Relaxed structures from a DFT study of N on Si's site next to N on Si's site in Si (Fd-3m)

They can include metastable forms, forms that only their symmetry keeps from distorting, and reference structures, such as a clean host or a free molecule. Many lattices were held, and may come from another functional. Learned potentials proposed many of the starting structures, and made any amorphous part.

A supercell with the defect (2 N and 214 Si atoms), relaxed in r2SCAN:
216
Lattice="16.3327 0 0 0 0 16.3327 0 -16.3327 0" pbc="T T T"
Si 6.111 -15.666 0.645
Si 14.289 -12.984 0.627
Si 0.667 -10.221 0.645
Si 3.349 -2.043 0.627
Si 0.674 -15.658 0.663
Si 11.582 -15.672 0.661
Si 3.396 -12.936 0.651
Si 8.848 -12.948 0.679
Si 6.118 -10.215 0.678
Si 11.566 -10.237 0.691
Si 3.384 -7.484 0.679
Si 8.831 -7.501 0.696
Si 14.278 -7.488 0.683
Si 0.661 -4.75 0.661
Si 6.096 -4.766 0.691
Si 11.542 -4.791 0.724
Si 8.845 -2.055 0.683
Si 14.28 -2.053 0.674
Si 4.774 -14.289 2.013
Si 10.227 -14.305 2.033
Si 15.654 -14.297 2.027
Si 2.044 -11.558 2.013
Si 7.492 -11.572 2.035
Si 12.944 -11.604 2.028
Si 4.761 -8.84 2.035
Si 15.652 -8.844 2.039
Si 2.028 -6.105 2.033
Si 4.728 -3.389 2.028
Si 15.645 -3.399 2.043
Si 2.035 -0.679 2.027
Si 7.488 -0.681 2.039
Si 12.934 -0.687 2.043
Si 10.211 -8.857 2.051
Si 7.476 -6.122 2.051
Si 12.927 -6.138 2.069
Si 10.194 -3.406 2.069
Si 8.882 -15.666 3.416
Si 14.298 -15.656 3.401
Si 3.416 -15.649 3.375
Si 0.684 -12.916 3.375
Si 6.135 -12.933 3.392
Si 11.583 -12.95 3.411
Si 3.4 -10.198 3.393
Si 8.849 -10.214 3.409
Si 14.292 -10.21 3.405
Si 0.667 -7.45 3.416
Si 6.118 -7.483 3.409
Si 11.566 -7.496 3.431
Si 3.383 -4.75 3.411
Si 8.836 -4.766 3.431
Si 14.289 -4.757 3.417
Si 0.677 -2.035 3.401
Si 6.122 -2.041 3.405
Si 11.575 -2.043 3.417
Si 2.069 -14.264 4.72
Si 4.779 -11.553 4.748
Si 7.515 -14.289 4.753
Si 12.95 -14.304 4.783
Si 10.226 -11.57 4.765
Si 15.666 -11.567 4.761
Si 2.044 -8.818 4.753
Si 7.492 -8.84 4.766
Si 12.944 -8.833 4.799
Si 4.762 -6.107 4.765
Si 10.214 -6.118 4.793
Si 15.654 -6.071 4.817
Si 2.028 -3.383 4.783
Si 7.499 -3.389 4.799
Si 12.937 -3.396 4.781
Si 4.766 -0.667 4.761
Si 10.262 -0.679 4.817
Si 15.663 -0.67 4.77
Si 0.718 -15.615 6.083
Si 6.152 -15.649 6.111
Si 3.421 -12.911 6.106
Si 8.876 -12.936 6.131
Si 14.31 -12.937 6.131
Si 0.684 -10.18 6.111
Si 6.135 -10.198 6.128
Si 11.583 -10.216 6.144
Si 3.396 -7.456 6.131
Si 8.848 -7.485 6.143
Si 6.116 -4.75 6.144
Si 3.396 -2.023 6.131
Si 14.299 -2.033 6.139
Si 11.66 -15.672 6.214
Si 14.289 -7.432 6.179
Si 11.582 -4.751 6.158
Si 0.661 -4.673 6.214
Si 8.901 -2.043 6.179
Si 4.807 -14.264 7.459
Si 10.242 -14.304 7.499
Si 15.711 -14.28 7.474
Si 7.515 -11.558 7.483
Si 12.95 -11.589 7.499
Si 2.069 -11.526 7.459
Si 4.774 -8.818 7.483
Si 10.228 -8.838 7.499
Si 15.654 -8.832 7.492
Si 2.029 -6.091 7.499
Si 7.494 -6.105 7.499
Si 4.744 -3.383 7.499
Si 7.5 -0.679 7.492
Si 2.053 -0.622 7.474
Si 12.95 -6.035 7.576
Si 10.297 -3.383 7.576
Si 15.648 -3.249 7.623
Si 13.084 -0.684 7.623
Si 3.445 -15.615 8.809
Si 0.718 -12.888 8.809
Si 6.153 -12.916 8.844
Si 3.416 -10.18 8.844
Si 8.865 -15.659 8.853
Si 11.66 -13.019 8.867
Si 8.882 -10.221 8.861
Si 14.298 -10.207 8.85
Si 0.674 -7.468 8.853
Si 6.111 -7.45 8.861
Si 11.582 -7.466 8.867
Si 8.867 -4.75 8.866
Si 3.313 -4.673 8.867
Si 6.126 -2.035 8.851
Si 14.665 -15.776 8.972
Si 14.295 -4.626 9
Si 11.706 -2.037 9
Si 0.556 -1.667 8.971
N 16.001 -0.331 9.86
Si 2.053 -14.279 10.148
Si 13.083 -14.428 10.212
Si 7.5 -14.297 10.206
Si 4.766 -11.567 10.195
Si 10.262 -11.623 10.206
Si 15.663 -11.575 10.197
Si 2.035 -8.832 10.206
Si 7.488 -8.844 10.208
Si 12.934 -8.848 10.215
Si 4.71 -6.071 10.206
Si 10.215 -6.118 10.226
Si 15.644 -6.11 10.216
Si 7.485 -3.399 10.215
Si 1.904 -3.249 10.212
Si 4.757 -0.67 10.197
Si 10.223 -0.689 10.216
Si 13.054 -3.278 10.581
Si 0.556 -15.776 11.195
Si 11.706 -15.806 11.565
Si 6.126 -15.656 11.562
Si 8.901 -12.984 11.571
Si 3.396 -12.937 11.55
Si 14.299 -12.945 11.56
Si 0.677 -10.207 11.562
Si 6.122 -10.21 11.568
Si 11.575 -10.222 11.571
Si 8.845 -7.488 11.582
Si 14.28 -7.479 11.58
Si 3.349 -7.432 11.57
Si 6.11 -4.757 11.571
Si 11.557 -4.775 11.628
Si 0.527 -4.626 11.565
Si 8.853 -2.053 11.58
Si 3.388 -2.033 11.561
N 13.942 -2.391 11.918
Si 15.648 -14.428 12.777
Si 15.278 -3.278 12.805
Si 13.054 -1.055 12.805
Si 1.905 -0.685 12.777
Si 10.297 -14.382 12.91
Si 4.744 -14.304 12.91
Si 2.028 -11.589 12.91
Si 7.499 -11.604 12.916
Si 12.936 -11.587 12.923
Si 10.194 -8.875 12.933
Si 4.728 -8.833 12.916
Si 15.645 -8.848 12.926
Si 7.458 -6.138 12.933
Si 1.951 -6.035 12.91
Si 4.746 -3.396 12.923
Si 7.485 -0.687 12.926
Si 12.893 -6.167 12.968
Si 10.166 -3.44 12.968
Si 14.295 -15.806 14.154
Si 3.313 -15.672 14.201
Si 0.661 -13.019 14.2
Si 0.527 -2.038 14.154
Si 8.866 -15.672 14.278
Si 11.582 -12.964 14.278
Si 6.116 -12.95 14.277
Si 3.383 -10.216 14.277
Si 8.836 -10.237 14.293
Si 14.289 -10.222 14.285
Si 0.661 -7.466 14.278
Si 6.096 -7.496 14.293
Si 11.542 -7.529 14.318
Si 3.369 -4.751 14.278
Si 8.803 -4.791 14.318
Si 14.232 -4.775 14.303
Si 11.557 -2.1 14.303
Si 6.11 -2.043 14.285
Si 12.95 -14.382 15.563
Si 2.029 -14.304 15.618
Si 7.494 -14.305 15.632
Si 4.762 -11.57 15.634
Si 10.214 -11.598 15.646
Si 15.654 -11.622 15.598
Si 7.476 -8.857 15.649
Si 2.028 -8.838 15.632
Si 4.735 -6.118 15.646
Si 15.634 -6.118 15.645
Si 1.951 -3.383 15.563
Si 4.71 -0.679 15.598
Si 10.215 -0.699 15.645
Si 15.644 -0.689 15.637
Si 12.927 -8.875 15.666
Si 10.189 -6.143 15.671
Si 7.458 -3.406 15.666
Si 12.892 -3.44 15.694
